Relaxed structures from a DFT study of these cases:
- Al on Ga's site near the interface of amorphous SiO2 on amorphous InGaZnO4
- Al on Ga's site with added H near the interface of amorphous SiO2 on amorphous InGaZnO4

They can include metastable forms and reference structures, such as a clean host or a free molecule. Learned potentials proposed many of the starting structures, and made any amorphous part.

A periodic cell (AlGa19HIn20O150Si35Zn20, charge +1), relaxed in HSE06:
246
Lattice="11 0 0 0 11 0 0 0 26.3236" pbc="T T T"
O 4.749 10.316 0.03
Si 9.316 10.094 0.097
O 7.626 9.977 0.189
O 6.718 1.908 0.419
O 9.763 0.557 0.45
O 1.551 7.494 0.519
Zn 8.848 2.162 0.565
O 4.649 3.767 0.568
Zn 0.428 5.81 0.585
Ga 6.27 0.167 0.706
O 2.152 2.51 0.719
O 2.122 10.448 0.811
In 5.385 5.811 0.9
O 9.521 6.051 0.991
O 6.632 7.472 1.114
O 10 9.045 1.161
In 8.603 7.613 1.846
Ga 0.912 8.729 1.896
Zn 2.995 3.878 1.957
In 1.873 1.011 2.177
O 9.069 3.227 2.168
O 1.045 4.742 2.206
O 6.021 10.809 2.474
O 4.303 5.428 2.67
Zn 4.577 9.409 2.681
O 2.697 8.474 2.839
Ga 10.691 3.614 2.874
O 10.976 7.489 3.093
O 0.716 10.262 3.119
O 5.996 2.858 3.205
O 3.479 10.951 3.344
O 0.459 2.025 3.355
O 3.125 2.544 3.427
Zn 7.85 2.489 3.413
O 8.159 8.575 3.629
Zn 3.648 7.009 3.741
Ga 5.531 4.528 3.783
Zn 7.4 10.325 3.813
O 6.992 5.629 3.916
Zn 0.797 5.91 3.897
In 5.002 1.227 3.989
Ga 2.213 9.858 4.146
O 8.533 0.865 4.228
O 5.12 8.254 4.239
O 10.343 4.521 4.519
In 10.603 0.622 4.649
Zn 6.838 7.436 4.788
In 9.95 8.171 4.759
O 2.405 6.153 4.968
Ga 2.497 2.189 5.133
In 8.4 4.963 5.345
O 6.179 10.949 5.26
O 1.687 0.548 5.398
O 4.736 4.583 5.449
O 7.276 3.206 5.644
O 2.603 9.031 5.706
O 10.458 9.856 5.729
O 8.586 6.97 5.804
O 4.191 1.859 5.881
Zn 5.063 9.39 5.921
O 0.204 7.037 6.119
O 1.802 3.548 6.229
In 7.867 1.24 6.349
O 10.039 1.833 6.332
Ga 3.108 4.931 6.268
Zn 10.799 3.628 6.358
Ga 1.925 7.522 6.511
Ga 5.639 3.544 6.723
O 6.197 8.001 6.887
In 1.947 10.472 7.247
O 9.377 4.823 7.314
O 3.176 6.417 7.416
Ga 10.019 6.634 7.498
Ga 4.453 0.975 7.61
O 6.06 1.874 7.601
Zn 9.956 9.845 7.596
O 4.247 10.146 7.556
O 8.071 10.522 7.556
O 6.436 4.97 7.739
O 3.886 3.871 7.858
Zn 5.212 6.646 7.921
Ga 7.489 8.796 7.914
O 2.698 1.228 8.174
O 1.636 8.585 8.186
O 9.198 8.111 8.256
Zn 10.274 1.633 8.365
Ga 2.305 2.98 8.431
O 8.415 2.3 8.459
O 0.265 10.951 8.452
Ga 7.904 4.119 8.609
O 0.48 3.238 8.713
O 0.418 6.117 8.742
Ga 6.757 1.567 9.38
In 2.308 6.966 9.428
O 4.407 7.602 9.514
O 5.013 0.708 9.674
Zn 4.747 4.03 9.731
Ga 10.763 4.68 9.662
O 6.856 8.967 9.68
In 4.722 9.616 9.69
O 6.563 3.39 9.938
O 8.921 4.936 9.974
Zn 0.912 9.64 10.006
O 3.061 2.997 10.216
H 6.714 7.427 10.34
O 3.594 5.525 10.566
O 2.848 10.115 10.73
O 7.628 0.775 10.783
O 6.568 6.546 10.786
In 8.329 9.82 10.893
O 10.308 10.372 10.876
In 3.163 1.111 11.002
O 1.417 7.98 11.101
O 0.575 4.949 11.3
Al 8.108 5.784 11.338
Ga 4.776 6.724 11.411
O 9.796 2.491 11.456
Zn 2.404 4.264 11.526
In 7.775 2.633 11.841
O 9.117 7.124 11.764
Ga 10.622 0.892 11.912
O 1.316 1.583 12.017
O 4.737 8.494 12.075
O 5.766 2.483 12.368
In 0.193 6.877 12.397
O 7.606 4.624 12.533
Zn 10.662 3.797 12.631
In 2.715 8.928 12.765
O 7.607 9.474 12.791
O 3.655 1.104 13.058
O 4.609 5.689 13.087
O 2.248 6.841 13.38
O 9.944 0.015 13.453
Si 5.16 1.514 13.547
O 2.498 4.151 13.454
Zn 8.567 7.902 13.518
Ga 5.782 9.183 13.538
O 5.976 0.111 13.676
O 10.335 5.435 13.678
O 10.466 8.37 13.736
O 1.397 10.154 13.774
Zn 7.942 0.16 13.876
In 6.012 4.19 13.915
Si 3.156 5.597 13.913
In 1.964 2.021 14.026
O 8.265 2.083 14.019
O 10.904 2.633 14.155
Si 10.872 9.863 14.188
O 6.714 7.78 14.409
O 4.112 9.211 14.527
O 5.145 2.518 14.783
Si 9.512 2.527 14.989
Si 9.815 5.428 15.207
O 8.705 6.621 15.384
O 9.138 4.005 15.544
O 6.4 5.312 15.505
O 3.456 5.616 15.493
Si 7.063 6.731 15.616
O 10.402 10.011 15.745
O 2.149 1.98 15.99
Si 4.096 9.677 16.099
O 9.759 1.532 16.229
O 0.076 5.683 16.157
O 5.412 10.593 16.284
O 7.922 10.781 16.445
O 2.782 10.489 16.532
Si 9.532 -0.001 16.678
Si 3.628 5.107 17.031
O 6.717 7.384 17.045
O 4.413 3.72 17.078
O 4.287 8.437 17.095
Si 2.498 0.971 17.166
Si 6.539 0.183 17.253
O 6.33 1.776 17.418
O 2.132 4.973 17.648
Si 0.611 5.518 17.658
Si 5.326 7.481 17.875
O 3.808 1.399 18.033
Si 4.978 2.513 17.963
O 4.516 6.096 17.959
O 1.282 0.893 18.223
O 9.924 10.758 18.21
O 0.575 7.005 18.299
O 10.626 4.544 18.498
O 6.513 10.513 18.721
Si 10.937 0.702 19.065
O 10.107 2.071 19.284
O 5.792 8.063 19.32
O 5.363 3.086 19.432
O 2.612 8.107 19.605
Si 1.168 7.388 19.736
Si 10.361 3.578 19.764
Si 5.902 9.59 19.892
O 4.373 9.946 20.303
O 3.131 4.007 20.449
O 0.288 0.037 20.482
O 0.188 8.405 20.517
O 1.359 6.031 20.578
O 0.665 3.521 20.702
Si 4.711 3.845 20.68
O 9.121 4.109 20.683
O 5.274 5.354 20.879
Si 3.352 8.829 20.856
Si 1.786 4.578 21.102
O 6.746 9.775 21.247
Si 0.636 9.731 21.344
O 4.066 7.663 21.741
O 2.212 9.599 21.703
O 4.967 3.005 22.034
Si 5.022 6.407 22.075
Si 8.827 3.975 22.265
O 6.483 6.964 22.433
O 7.544 3.048 22.534
O 1.929 4.722 22.697
O 10.862 9.81 22.738
O 8.911 8.048 22.845
Si 6.781 10.373 22.766
O 6.1 0.835 22.867
Si 6.121 2.43 22.995
O 10.159 3.436 22.999
O 8.55 5.421 23.001
O 8.362 10.615 23.072
Si 7.867 6.888 23.212
O 4.375 5.577 23.337
Si 9.453 9.482 23.402
O 6.125 9.382 23.837
Si 2.927 5.068 23.897
O 5.787 2.878 24.522
Si 10.564 3.461 24.566
O 2.363 6.348 24.732
O 0.729 2.374 24.823
O 2.969 3.707 24.794
O 7.593 6.925 24.822
O 9.689 9.441 24.991
O 2.973 0.931 25.115
O 2.821 9.094 25.073
O 10.885 4.946 25.174
O 9.13 3.192 25.314
Si 2.239 2.379 25.42
In 8.698 5.277 25.629
In 6.192 8.454 25.612
Si 2.746 7.585 25.703
Si 3.148 10.487 25.88
Si 5.95 3.222 26.088
O 4.3 7.296 26.182
O 6.871 4.564 26.313
